Relaxed surfaces of CsZr18Si18Te18 (I4/mmm)

Miller indices refer to the conventional cell with roughly a = 11.1 Å, c = 24.4 Å. A slab's termination, or an adsorbate's site, needn't be the most stable one. Unless it was free, the lattice is the bulk crystal's, which may come from another functional.

A (114) slab (5 Cs, 90 Si, 90 Te and 90 Zr atoms), relaxed in r2SCAN+rVV10 with the first 86 atoms held:
275
Lattice="15.5862 0 0 7.7931 19.9391 0 0 0 42.9546" pbc="T T F"
Te 7.793 19.601 17.938
Te 12.989 19.588 17.911
Te 18.183 19.588 17.911
Si 3.897 4.893 18.237
Si 6.493 4.89 18.231
Si 9.093 4.89 18.231
Si 11.69 4.893 18.237
Si 14.286 4.899 18.242
Si 16.887 4.899 18.242
Te 15.586 10.115 18.543
Te 5.196 10.138 18.563
Te 10.39 10.138 18.563
Zr 2.604 0.518 19.01
Zr 7.793 0.523 18.995
Zr 12.983 0.518 19.01
Cs 15.586 13.847 19.047
Zr 5.19 7.238 19.084
Zr 10.397 7.238 19.084
Zr 15.586 7.232 19.099
Te 10.39 17.556 19.531
Te 20.782 17.556 19.531
Te 15.586 17.58 19.551
Si 1.3 2.866 19.864
Si 3.897 2.863 19.857
Si 6.493 2.857 19.853
Si 9.093 2.857 19.853
Si 11.69 2.863 19.857
Si 14.286 2.866 19.864
Te 7.793 8.093 20.156
Te 12.989 8.107 20.184
Te 18.183 8.107 20.184
Zr 7.793 18.42 20.625
Zr 12.983 18.435 20.623
Zr 18.19 18.435 20.623
Zr 2.59 5.208 20.714
Zr 7.793 5.181 20.68
Zr 12.997 5.208 20.714
Te 7.793 15.524 21.148
Te 12.982 15.545 21.175
Te 18.19 15.545 21.175
Si 1.299 0.832 21.477
Si 3.897 0.832 21.477
Si 6.494 0.832 21.477
Si 9.092 0.832 21.477
Si 11.69 0.832 21.477
Si 14.288 0.832 21.477
Te 5.189 6.058 21.78
Te 10.397 6.058 21.78
Te 15.586 6.079 21.806
Zr 10.383 16.395 22.24
Zr 20.79 16.395 22.24
Zr 5.19 3.168 22.332
Zr 10.397 3.168 22.332
Zr 15.586 3.183 22.329
Zr 15.586 16.422 22.274
Te 10.39 13.496 22.771
Te 15.586 13.509 22.798
Te 20.782 13.496 22.771
Si 9.093 18.737 23.091
Si 11.69 18.74 23.098
Si 14.286 18.746 23.102
Si 16.887 18.746 23.102
Si 19.483 18.74 23.098
Si 22.079 18.737 23.091
Te 2.597 4.047 23.423
Te 7.793 4.023 23.404
Te 12.989 4.047 23.423
Zr 2.604 1.146 23.945
Zr 12.983 1.146 23.945
Cs 7.793 7.756 23.907
Zr 7.793 14.371 23.856
Zr 12.983 14.365 23.87
Zr 18.19 14.365 23.87
Zr 7.793 1.14 23.959
Te 7.793 11.488 24.411
Te 12.989 11.464 24.392
Te 18.183 11.464 24.392
Si 9.093 16.704 24.713
Si 11.69 16.71 24.717
Si 14.286 16.713 24.724
Si 16.887 16.713 24.724
Si 19.483 16.71 24.717
Si 22.079 16.704 24.713
Te 5.196 2.015 25.044
Te 10.39 2.015 25.044
Te 15.586 2.002 25.016
Te 5.196 12.087 8.213
Te 10.39 12.087 8.213
Te 15.586 12.105 8.214
Cs 7.793 5.969 9.216
Zr 7.793 12.656 9.354
Zr 12.99 12.671 9.356
Zr 18.182 12.671 9.356
Te 7.793 9.798 9.822
Te 12.989 9.813 9.817
Te 18.184 9.813 9.817
Si 6.464 14.873 10.246
Si 9.122 14.873 10.246
Si 11.682 14.9 10.254
Si 14.305 14.907 10.254
Si 16.868 14.907 10.254
Si 19.49 14.9 10.254
Zr 5.19 10.694 10.873
Zr 10.396 10.694 10.873
Zr 15.586 10.695 10.867
Zr 7.793 17.045 11.081
Te 15.586 18.191 11.117
Zr 12.986 17.097 11.156
Zr 18.186 17.097 11.156
Te 10.367 18.216 11.155
Te 20.805 18.216 11.155
Te 5.198 7.798 11.44
Te 10.388 7.798 11.44
Te 15.586 7.808 11.44
Si 6.522 12.99 11.809
Si 9.064 12.99 11.809
Si 11.718 12.998 11.808
Si 14.262 13.003 11.807
Si 16.91 13.003 11.807
Si 19.454 12.998 11.808
Zr 12.992 8.651 12.523
Zr 18.18 8.651 12.523
Zr 7.793 8.666 12.55
Zr 10.396 15.345 12.64
Zr 20.776 15.345 12.64
Zr 15.586 15.362 12.637
Te 2.596 5.748 13.051
Te 7.793 5.747 13.051
Te 12.99 5.748 13.051
Si 6.487 10.979 13.4
Si 9.099 10.979 13.4
Si 11.684 10.979 13.397
Si 14.291 10.98 13.387
Si 16.882 10.98 13.387
Si 19.489 10.979 13.397
Cs 15.586 0.135 13.835
Te 7.793 16.319 13.792
Te 12.988 16.362 13.836
Te 18.185 16.362 13.836
Zr 5.191 6.615 14.148
Zr 10.396 6.615 14.148
Zr 15.586 6.631 14.136
Zr 7.793 13.325 14.286
Zr 12.982 13.334 14.274
Zr 18.19 13.334 14.274
Te 5.196 3.717 14.677
Te 10.391 3.717 14.677
Te 15.586 3.754 14.703
Si 3.898 8.955 15.001
Si 6.492 8.955 15.007
Si 9.094 8.955 15.007
Si 11.688 8.955 15.001
Si 14.284 8.952 14.999
Si 16.888 8.952 14.999
Te 15.586 14.213 15.328
Te 10.389 14.225 15.36
Te 20.783 14.225 15.36
Zr 2.606 4.591 15.767
Zr 7.793 4.577 15.765
Zr 12.981 4.591 15.767
Zr 15.586 11.282 15.829
Zr 5.204 11.306 15.861
Zr 10.383 11.306 15.861
Te 2.593 1.688 16.301
Te 7.793 1.681 16.291
Te 12.993 1.688 16.301
Si 3.898 6.928 16.614
Si 6.495 6.926 16.613
Si 9.091 6.926 16.613
Si 11.688 6.928 16.614
Si 14.289 6.929 16.615
Si 16.884 6.929 16.615
Te 12.981 12.141 16.944
Te 18.191 12.141 16.944
Te 7.793 12.161 16.971
Zr 5.199 2.548 17.382
Zr 10.387 2.548 17.382
Zr 15.586 2.568 17.411
Zr 7.793 9.271 17.474
Zr 12.982 9.257 17.478
Zr 18.19 9.257 17.478
Zr 5.189 12.346 25.477
Zr 10.398 12.346 25.477
Zr 15.586 12.333 25.484
Zr 7.793 19.036 25.544
Zr 12.991 19.055 25.574
Zr 18.181 19.055 25.574
Te 15.586 9.442 25.98
Te 5.188 9.464 26.009
Te 10.398 9.464 26.009
Si 6.496 14.675 26.339
Si 9.09 14.675 26.339
Si 11.693 14.676 26.343
Si 14.287 14.678 26.342
Si 16.885 14.678 26.342
Si 19.479 14.676 26.343
Te 10.385 19.918 26.655
Te 15.586 19.922 26.663
Te 20.787 19.918 26.655
Zr 7.793 10.324 27.127
Zr 12.999 10.303 27.096
Zr 18.174 10.303 27.096
Zr 10.398 17.015 27.188
Zr 15.586 17.025 27.196
Zr 20.774 17.015 27.188
Te 7.793 7.393 27.625
Te 12.991 7.383 27.592
Te 18.182 7.383 27.592
Si 6.49 12.654 27.956
Si 9.096 12.654 27.956
Si 11.692 12.653 27.952
Si 14.289 12.654 27.953
Si 16.884 12.654 27.953
Si 19.481 12.653 27.952
Te 7.793 17.85 28.25
Te 12.987 17.886 28.274
Te 18.185 17.886 28.274
Zr 5.188 8.275 28.679
Zr 10.398 8.275 28.679
Zr 15.586 8.287 28.668
Zr 7.793 14.975 28.82
Zr 12.989 14.991 28.817
Zr 18.184 14.991 28.817
Cs 15.586 1.519 29.145
Te 5.194 5.249 29.118
Te 10.393 5.249 29.118
Te 15.586 5.289 29.158
Si 6.495 10.629 29.566
Si 9.091 10.629 29.566
Si 11.696 10.63 29.556
Si 14.285 10.636 29.555
Si 16.888 10.636 29.555
Si 19.477 10.63 29.556
Te 10.389 15.859 29.9
Te 15.586 15.863 29.901
Te 20.784 15.859 29.9
Zr 7.793 6.246 30.317
Zr 2.602 6.266 30.313
Zr 12.985 6.266 30.313
Zr 5.194 12.959 30.435
Zr 10.392 12.959 30.435
Zr 15.586 12.966 30.431
Si 3.923 8.615 31.145
Si 6.469 8.607 31.146
Si 9.117 8.607 31.146
Si 11.663 8.615 31.145
Si 14.314 8.622 31.143
Si 16.858 8.622 31.143
Te 7.793 13.799 31.516
Te 12.987 13.808 31.511
Te 18.186 13.808 31.511
Te 2.572 3.4 31.787
Te 7.793 3.428 31.82
Te 13.014 3.4 31.787
Zr 5.193 4.511 31.798
Zr 10.393 4.511 31.798
Zr 15.586 4.569 31.874
Zr 7.793 10.915 32.09
Zr 12.988 10.925 32.084
Zr 18.185 10.925 32.084
Si 3.888 6.713 32.696
Si 6.51 6.705 32.699
Si 9.076 6.705 32.699
Si 11.698 6.713 32.696
Si 14.257 6.742 32.707
Si 16.915 6.742 32.707
Te 5.196 11.793 33.136
Te 10.39 11.793 33.136
Te 15.586 11.81 33.132
Zr 5.198 8.939 33.603
Zr 10.389 8.939 33.603
Zr 15.586 8.966 33.602
Te 7.793 9.502 34.737
Te 12.987 9.514 34.732
Te 18.185 9.514 34.732

A (211) slab (3 Cs, 54 Si, 54 Te and 54 Zr atoms), relaxed in r2SCAN+rVV10:
165
Lattice="14.6756 0 0 2.2605 21.2883 0 0 0 31.9537" pbc="T T F"
Te 3.66 11.99 7.824
Si 2.045 8.642 8.573
Te 9.431 15.047 8.887
Zr 0.805 6.289 8.969
Te 13.26 7.93 8.961
Zr 1.678 13.316 9.131
Te 4.719 8.563 9.207
Te 8.709 1.065 9.255
Si 11.249 16.83 9.261
Si 15.2 10.846 9.401
Te 15.722 16.051 9.37
Si 8.48 20.15 9.743
Zr 10.959 19.301 10.026
Si 13.804 12.864 10.146
Si 3.117 5.757 10.152
Cs 6.544 12.238 10.334
Zr 2.946 10.44 10.437
Zr 12.749 10.355 10.406
Zr 8.628 17.332 10.439
Zr 7.091 3.015 10.567
Zr 2.118 3.336 10.551
Te 6.2 18.935 10.572
Te 14.148 4.46 10.727
Te 10.254 11.731 10.702
Zr 13.556 17.317 10.653
Si 1.855 7.787 10.865
Si 12.462 14.855 10.888
Te 6.606 5.743 11.014
Si 5.882 0.714 11.077
Te 13.35 20.165 11.358
Si 4.551 2.679 11.53
Te 2.936 13.216 11.63
Si 15.166 9.877 11.669
Si 11.019 16.941 11.724
Zr 14.031 7.297 11.885
Zr 9.959 14.383 11.888
Zr 4.354 7.342 11.956
Zr 3.462 0.144 12.095
Zr 8.391 0.22 12.113
Zr 14.934 14.499 12.071
Te 0.897 1.437 12.36
Si 3.219 4.817 12.421
Te 11.49 8.615 12.373
Si 13.837 11.899 12.423
Te 7.304 15.654 12.367
Si 9.591 18.942 12.445
Te 4.242 10.078 13.035
Te 8.319 2.961 13.074
Si 1.847 6.81 13.222
Si 12.403 13.939 13.219
Te 14.787 17.202 13.222
Si 8.196 20.962 13.292
Zr 0.733 4.237 13.533
Zr 11.28 11.359 13.463
Zr 7.106 18.407 13.533
Zr 5.704 4.299 13.564
Zr 12.147 18.517 13.645
Zr 1.63 11.443 13.689
Si 4.564 1.745 14.019
Te 12.854 5.603 13.977
Si 15.166 8.866 13.986
Te 8.715 12.691 13.956
Si 11.022 15.906 14.047
Te 4.492 19.71 14.06
Te 5.568 7.016 14.628
Te 11.903 21.205 14.736
Si 3.207 3.762 14.793
Si 13.765 10.904 14.777
Te 16.072 14.164 14.779
Si 9.614 17.968 14.779
Zr 12.656 8.341 15.088
Zr 8.485 15.407 15.102
Zr 2.073 1.198 15.161
Zr 2.987 8.411 15.202
Zr 7.026 1.254 15.273
Zr 13.495 15.494 15.284
Si 1.859 5.84 15.56
Te 10.088 9.664 15.581
Si 12.37 12.928 15.563
Te 5.881 16.738 15.607
Si 8.193 19.984 15.605
Te 14.215 2.57 15.664
Cs 10.537 3.292 15.977
Te 6.859 4.015 16.29
Si 15.142 7.889 16.348
Te 2.779 11.135 16.347
Si 4.54 0.745 16.394
Si 10.965 14.945 16.391
Te 13.246 18.209 16.373
Zr 14.049 5.33 16.681
Zr 9.84 12.379 16.67
Zr 4.326 5.387 16.793
Zr 5.672 19.462 16.751
Zr 14.85 12.465 16.851
Zr 10.679 19.532 16.865
Si 3.191 2.822 17.16
Te 11.432 6.668 17.218
Si 13.721 9.905 17.175
Te 7.263 13.709 17.174
Si 9.57 16.969 17.177
Te 3.091 20.856 17.326
Si 1.835 4.84 17.935
Te 4.167 8.163 17.894
Si 12.313 11.967 17.906
Te 8.22 0.981 17.976
Te 14.62 15.182 17.997
Si 8.169 19.007 17.968
Zr 11.188 9.355 18.308
Zr 7.029 16.43 18.265
Zr 0.695 2.286 18.39
Zr 5.665 2.348 18.421
Zr 1.553 9.466 18.42
Zr 12.055 16.514 18.49
Si 15.139 6.911 18.662
Te 8.548 10.671 18.732
Si 10.932 13.933 18.735
Si 6.812 21.063 18.732
Te 12.755 3.623 18.88
Te 4.417 17.795 18.918
Si 3.179 1.767 19.533
Si 13.744 8.931 19.508
Si 9.498 15.974 19.531
Te 5.502 5.148 19.594
Te 1.356 12.219 19.587
Te 11.845 19.258 19.581
Zr 12.684 6.365 19.841
Zr 2.937 6.441 19.859
Zr 8.401 13.374 19.882
Zr 4.305 20.531 19.997
Zr 13.376 13.49 20.066
Zr 9.304 20.575 20.069
Si 12.315 10.932 20.23
Te 5.723 14.657 20.324
Si 8.169 17.996 20.285
Si 1.848 3.906 20.424
Te 9.985 7.708 20.595
Te 14.468 0.842 20.94
Si 15.192 5.871 20.877
Si 10.873 13.018 21.066
Si 6.805 20.086 21.089
Te 6.927 2.124 21.227
Zr 9.779 10.556 21.301
Te 13.081 16.142 21.252
Zr 4.281 3.249 21.402
Zr 13.983 3.57 21.387
Te 2.459 8.937 21.381
Zr 14.707 10.541 21.515
Zr 5.713 17.433 21.516
Zr 10.586 17.518 21.547
Cs 2.115 15.635 21.62
Si 3.281 0.828 21.802
Si 9.531 15.009 21.808
Zr 12.375 8.572 21.928
Si 14.855 7.723 22.21
Te 7.613 11.822 22.584
Si 8.135 17.026 22.553
Te 12.365 5.52 22.698
Si 12.086 11.043 22.693
Te 3.94 19.31 22.746
Zr 6.982 14.557 22.823
Zr 5.594 0.296 22.985
Te 10.075 19.942 22.993
Te 13.904 12.826 23.067
Si 6.615 19.231 23.38
Te 4.999 15.883 24.129

A (101) slab (4 Cs, 72 Si, 72 Te and 72 Zr atoms), relaxed in r2SCAN+rVV10 with the first 128 atoms held:
220
Lattice="14.6756 0 0 -6.3989 20.4293 0 0 0 36.5337" pbc="T T F"
Zr 2.086 3.125 12.61
Zr 7.039 3.094 12.646
Zr 3.462 6.519 12.61
Zr 4.851 9.926 12.61
Zr -3.498 13.309 12.646
Zr 6.225 13.339 12.61
Zr 7.6 16.734 12.61
Zr -5.686 20.141 12.61
Zr 8.452 6.494 12.66
Zr 9.825 9.884 12.66
Zr -2.086 16.709 12.66
Zr -0.712 20.098 12.66
Si 3.199 0.686 13.479
Si 4.572 4.093 13.478
Si 5.958 7.495 13.479
Si 7.338 10.9 13.479
Si 8.71 14.308 13.478
Si -4.579 17.71 13.479
Te -0.449 2.169 13.738
Te 0.902 5.58 13.729
Te 2.306 8.97 13.738
Te 3.689 12.383 13.738
Te 5.04 15.795 13.729
Te 6.445 19.185 13.738
Cs 10.537 1.677 14.319
Cs 0 11.891 14.319
Te 6.848 1.185 14.899
Te 8.231 4.597 14.899
Te 9.636 7.987 14.908
Te 10.987 11.399 14.899
Te -2.306 14.812 14.899
Te -0.902 18.202 14.908
Si 3.199 2.667 15.158
Si 4.579 6.073 15.158
Si 5.965 9.475 15.159
Si 7.338 12.882 15.158
Si 8.717 16.287 15.158
Si -4.572 19.689 15.159
Zr 4.312 0.229 16.027
Zr 14.035 0.259 15.991
Zr 5.686 3.642 16.027
Zr 0.712 3.684 15.977
Zr 7.076 7.049 16.027
Zr 2.086 7.074 15.977
Zr 8.451 10.443 16.027
Zr 3.498 10.474 15.991
Zr 4.851 13.899 15.977
Zr 9.825 13.857 16.027
Zr -3.462 17.264 16.027
Zr 6.224 17.288 15.977
Si 1.827 1.244 16.84
Si 3.199 4.649 16.838
Si 4.584 8.05 16.84
Si 5.965 11.459 16.84
Si 7.338 14.864 16.838
Si 8.722 18.265 16.84
Te 12.843 2.729 17.104
Te -0.478 6.139 17.089
Te 0.924 9.531 17.104
Te 2.306 12.943 17.104
Te 3.66 16.354 17.089
Te 5.062 19.745 17.104
Te 5.497 1.736 18.266
Te 6.877 5.142 18.266
Te 8.259 8.545 18.268
Te 9.636 11.951 18.266
Te -3.66 15.357 18.266
Te -2.278 18.76 18.268
Si 1.82 3.226 18.517
Si 3.199 6.631 18.517
Si 4.584 10.034 18.522
Si 5.958 13.441 18.517
Si 7.338 16.846 18.517
Si -5.953 20.249 18.522
Zr 12.623 0.832 19.343
Zr -0.677 4.244 19.337
Zr 0.698 7.638 19.337
Zr 2.086 11.046 19.343
Zr 3.462 14.459 19.337
Zr 4.837 17.853 19.337
Zr 2.937 0.786 19.376
Zr 4.313 4.198 19.37
Zr 5.7 7.606 19.376
Zr 7.076 11 19.376
Zr 8.452 14.413 19.37
Zr -4.837 17.821 19.376
Si 0.441 1.804 20.196
Si 1.815 5.21 20.191
Si 3.199 8.613 20.196
Si 4.579 12.018 20.196
Si 5.953 15.425 20.191
Si 7.338 18.828 20.196
Te 11.439 3.294 20.447
Te -1.861 6.699 20.446
Te -0.478 10.102 20.447
Te 0.902 13.509 20.447
Te 2.278 16.914 20.446
Te 3.66 20.317 20.447
Te 4.093 2.301 21.609
Te 5.475 5.714 21.609
Te 6.877 9.105 21.624
Te 8.231 12.516 21.609
Te 9.614 15.929 21.609
Te -3.66 19.32 21.624
Si 13.737 0.38 21.876
Si 0.434 3.786 21.873
Si 1.815 7.195 21.873
Si 3.199 10.595 21.876
Si 4.572 14 21.873
Si 5.953 17.409 21.873
Zr 1.548 1.346 22.736
Zr 11.25 1.388 22.687
Zr 2.901 4.77 22.722
Zr 12.624 4.801 22.686
Zr -0.677 8.196 22.686
Zr 4.313 8.171 22.736
Zr 0.712 11.603 22.687
Zr 5.686 11.56 22.736
Zr 2.086 15.016 22.686
Zr 7.039 14.985 22.722
Zr 3.462 18.41 22.686
Zr 8.452 18.386 22.736
Si 13.737 2.362 23.555
Si 0.434 5.77 23.554
Si 1.82 9.172 23.555
Si 3.199 12.577 23.555
Si 4.572 15.985 23.554
Si 5.958 19.387 23.555
Te 10.263 3.773 7.494
Te -1.657 10.575 7.493
Te 1.129 17.378 7.507
Si 5.772 1.622 8.549
Si 8.525 8.437 8.538
Si -3.383 15.248 8.549
Si -2.087 18.682 8.642
Si 7.069 5.067 8.651
Si 9.826 11.871 8.651
Zr 8.3 2.71 9.236
Zr 9.598 5.91 9.237
Zr 11.054 9.506 9.238
Zr -2.326 12.706 9.236
Zr -0.845 16.332 9.247
Zr 0.442 19.505 9.246
Zr 3.458 2.557 9.451
Zr 4.787 5.993 9.48
Zr 6.216 9.372 9.457
Zr 7.543 12.796 9.48
Zr 8.979 16.186 9.451
Zr -4.366 19.607 9.485
Si 4.531 0.156 10.169
Si 5.893 3.543 10.162
Si 7.29 6.976 10.169
Si 8.655 10.347 10.169
Si 10.043 13.784 10.162
Si -3.255 17.164 10.169
Te 0.822 1.663 10.274
Te 2.193 5.04 10.267
Te 3.578 8.476 10.273
Te 4.947 11.853 10.273
Te 6.343 15.284 10.268
Te 7.71 18.663 10.273
Te 8.286 0.609 11.279
Te 11.055 7.412 11.277
Te -0.873 14.224 11.279
Te 9.593 4.047 11.447
Te -2.328 10.847 11.447
Te 0.457 17.652 11.461
Si 4.563 2.11 11.877
Si 5.938 5.526 11.886
Si 7.329 8.922 11.877
Si 8.694 12.329 11.886
Si -4.591 15.738 11.877
Si -3.215 19.139 11.888
Te 8.702 0.478 23.829
Te 10.058 3.816 23.829
Te -1.841 10.684 23.825
Te -0.487 14.038 23.824
Te 11.359 7.291 23.933
Te 0.821 17.503 23.931
Te 2.762 2.827 24.922
Cs 6.445 3.382 24.921
Te 5.565 9.637 24.943
Cs -4.124 13.513 24.921
Te 8.291 16.477 24.923
Te 4.091 6.282 25.114
Te 6.841 13.072 25.115
Te -5.058 19.886 25.137
Si 12.406 0.919 25.244
Si -0.932 4.324 25.182
Si 1.851 11.142 25.151
Si 4.596 17.975 25.182
Si 0.484 7.76 25.285
Si 3.221 14.521 25.286
Zr -1.941 8.763 26.046
Zr 0.78 15.487 26.043
Zr 9.907 1.932 26.15
Zr 0.224 1.988 26.091
Zr 1.566 5.194 26.076
Zr 11.297 5.281 26.054
Zr 3.001 8.816 26.08
Zr 4.295 12.011 26.08
Zr 5.783 15.611 26.076
Zr 7.053 18.846 26.091
Zr 2.172 18.991 26.052
Zr -0.655 12.156 26.156
Si 12.463 2.859 26.695
Si -0.797 6.245 26.668
Si 0.586 9.766 26.696
Si 1.898 13.01 26.696
Si 3.355 16.501 26.667
Si 4.696 19.917 26.695
Te 7.666 0.729 27.579
Te 9.144 4.357 27.587
Te -2.853 10.924 27.597
Te -1.384 14.57 27.589
Te 1.04 3.585 28.321
Te 3.807 10.349 28.322
Te 6.526 17.132 28.322
Te 12.18 6.95 28.356
Te 1.641 17.179 28.353

A (112) slab (3 Cs, 54 Si, 54 Te and 54 Zr atoms), relaxed in r2SCAN+rVV10:
165
Lattice="14.6756 0 0 0 15.5862 0 0 0 35.5339" pbc="T T F"
Te 9.612 0 8.172
Te 9.598 5.197 8.175
Te 9.598 10.389 8.175
Te 1.626 0 9.017
Te 1.648 5.217 9.018
Te 1.648 10.369 9.018
Zr 10.508 2.597 9.071
Zr 10.508 7.793 9.07
Zr 10.508 12.989 9.071
Si 12.909 1.286 9.224
Si 12.906 3.905 9.234
Si 12.882 6.461 9.234
Si 12.882 9.125 9.234
Si 12.906 11.681 9.234
Si 12.909 14.3 9.224
Zr 0.526 7.793 9.333
Zr 0.602 2.598 9.387
Zr 0.602 12.988 9.387
Te 7.94 2.598 10.407
Te 7.973 7.793 10.427
Te 7.94 12.988 10.407
Cs 4.272 7.793 10.769
Zr 9.106 0 11.128
Zr 9.115 5.188 11.139
Zr 9.115 10.399 11.139
Zr 14.095 0 11.328
Si 11.594 1.325 11.297
Si 11.592 3.868 11.303
Si 11.59 6.522 11.307
Si 11.59 9.064 11.307
Si 11.592 11.718 11.303
Si 11.594 14.261 11.297
Zr 14.086 5.19 11.351
Zr 14.086 10.396 11.351
Te 0.713 7.793 12.135
Te 0.752 2.599 12.163
Te 0.752 12.988 12.163
Te 6.541 0 12.57
Te 6.548 5.197 12.579
Te 6.548 10.389 12.579
Zr 7.69 2.595 13.34
Zr 7.69 12.992 13.34
Si 10.172 1.296 13.434
Si 10.177 3.903 13.447
Zr 7.714 7.793 13.366
Si 10.177 11.683 13.447
Si 10.172 14.29 13.434
Zr 12.686 2.606 13.533
Si 10.183 6.487 13.451
Si 10.183 9.099 13.451
Zr 12.686 12.98 13.533
Zr 12.689 7.793 13.552
Te 13.839 0 14.235
Te 13.877 5.197 14.288
Te 13.877 10.39 14.288
Te 5.095 2.598 14.739
Te 5.097 7.793 14.733
Te 5.095 12.988 14.739
Zr 6.272 0 15.5
Zr 6.269 5.194 15.513
Zr 6.269 10.392 15.513
Si 8.753 1.301 15.597
Si 8.76 3.899 15.6
Si 8.764 6.494 15.607
Si 8.764 9.092 15.607
Si 8.76 11.687 15.6
Si 8.753 14.285 15.597
Zr 11.22 0 15.657
Zr 11.261 5.206 15.685
Zr 11.261 10.381 15.685
Te 12.39 2.607 16.444
Te 12.39 12.979 16.444
Te 12.426 7.793 16.472
Te 3.701 0 16.923
Te 3.677 5.196 16.909
Te 3.677 10.391 16.909
Zr 4.855 2.604 17.674
Zr 4.84 7.793 17.673
Zr 4.855 12.982 17.674
Cs 0 0 17.767
Si 7.338 1.297 17.767
Si 7.338 3.9 17.767
Si 7.338 6.495 17.767
Si 7.338 9.091 17.767
Si 7.338 11.686 17.767
Si 7.338 14.29 17.767
Zr 9.821 2.604 17.86
Zr 9.836 7.793 17.861
Zr 9.821 12.982 17.86
Te 10.975 0 18.611
Te 10.999 5.196 18.625
Te 10.999 10.391 18.625
Te 2.286 2.607 19.09
Te 2.249 7.793 19.062
Te 2.286 12.979 19.09
Zr 3.415 5.206 19.849
Zr 3.415 10.381 19.849
Zr 3.455 0 19.877
Si 5.923 1.301 19.937
Si 5.916 3.899 19.934
Si 5.911 6.494 19.926
Si 5.911 9.092 19.926
Si 5.916 11.687 19.934
Si 5.923 14.285 19.937
Zr 8.404 0 20.034
Zr 8.406 5.194 20.021
Zr 8.406 10.392 20.021
Te 9.58 2.598 20.794
Te 9.579 7.793 20.801
Te 9.58 12.988 20.794
Te 0.798 5.197 21.246
Te 0.798 10.39 21.246
Te 0.836 0 21.299
Zr 1.99 2.606 22.001
Zr 1.987 7.793 21.982
Zr 1.99 12.98 22.001
Si 4.503 1.296 22.1
Si 4.498 3.903 22.087
Si 4.493 6.487 22.083
Si 4.493 9.099 22.083
Si 4.498 11.683 22.087
Si 4.503 14.29 22.1
Zr 6.986 2.595 22.194
Zr 6.961 7.793 22.168
Zr 6.986 12.992 22.194
Te 8.135 0 22.964
Te 8.128 5.197 22.955
Te 8.128 10.389 22.955
Te 13.924 2.599 23.371
Te 13.962 7.793 23.399
Te 13.924 12.988 23.371
Zr 0.58 0 24.206
Si 3.082 1.325 24.237
Si 3.084 3.868 24.231
Zr 0.589 5.19 24.183
Si 3.085 6.522 24.227
Si 3.085 9.064 24.227
Zr 0.589 10.396 24.183
Si 3.084 11.718 24.231
Si 3.082 14.261 24.237
Zr 5.57 0 24.406
Zr 5.56 5.188 24.395
Zr 5.56 10.399 24.395
Cs 10.404 7.793 24.765
Te 6.736 2.598 25.127
Te 6.703 7.793 25.107
Te 6.736 12.988 25.127
Zr 14.074 2.598 26.147
Zr 14.074 12.988 26.147
Zr 14.149 7.793 26.201
Si 1.767 1.286 26.31
Si 1.77 3.905 26.3
Si 1.793 6.461 26.3
Si 1.793 9.125 26.3
Si 1.77 11.681 26.3
Si 1.767 14.3 26.31
Te 13.05 0 26.517
Zr 4.167 2.597 26.463
Te 13.028 5.217 26.516
Zr 4.168 7.793 26.464
Te 13.028 10.369 26.516
Zr 4.167 12.989 26.463
Te 5.063 0 27.362
Te 5.077 5.197 27.359
Te 5.077 10.389 27.359
